Relaxed structures: K2AuCuS2

In K2AuCuS2, every Cu atom was replaced by Li or Ag. Each began in the structure of K2AuCuS2, and the atoms and the lattice relaxed within its symmetry.

K2AuCuS2 (C2/m), relaxed in r2SCAN+D3(BJ):
{"group": "C2/m", "cell": {"a": 14.281, "b": 4.546, "c": 5.124, "beta": 91.23}, "sites": [["Au", "2c", 0, 0, 0.5], ["Cu", "2a", 0, 0, 0], ["K", "4i", 0.1529, 0.5, 0.7413], ["S", "4i", 0.1291, 0, 0.2252]]}

K2AuLiS2 (C2/m), relaxed in PBEsol:
{"group": "C2/m", "cell": {"a": 14.819, "b": 4.614, "c": 4.976, "beta": 90.28}, "sites": [["Au", "2c", 0, 0, 0.5], ["K", "4i", 0.1598, 0.5, 0.2736], ["Li", "2a", 0, 0, 0], ["S", "4i", 0.1299, 0, 0.7572]]}

K2AuLiS2 (C2/m), relaxed in r2SCAN+D3(BJ):
{"group": "C2/m", "cell": {"a": 14.883, "b": 4.509, "c": 4.95, "beta": 90.26}, "sites": [["Au", "2c", 0, 0, 0.5], ["K", "4i", 0.1605, 0.5, 0.2699], ["Li", "2a", 0, 0, 0], ["S", "4i", 0.1299, 0, 0.7607]]}

K2AuAgS2 (C2/m), unstable to distortion according to a learned potential, relaxed in PBEsol:
{"group": "C2/m", "cell": {"a": 14.382, "b": 4.679, "c": 5.446, "beta": 90.71}, "sites": [["Ag", "2a", 0, 0, 0], ["Au", "2c", 0, 0, 0.5], ["K", "4i", 0.1529, 0.5, 0.7254], ["S", "4i", 0.1322, 0, 0.2604]]}

K2AuAgS2 (C2/m), unstable to distortion according to a learned potential, relaxed in r2SCAN+D3(BJ):
{"group": "C2/m", "cell": {"a": 14.599, "b": 4.449, "c": 5.405, "beta": 90.32}, "sites": [["Ag", "2a", 0, 0, 0], ["Au", "2c", 0, 0, 0.5], ["K", "4i", 0.156, 0.5, 0.2614], ["S", "4i", 0.1327, 0, 0.7438]]}
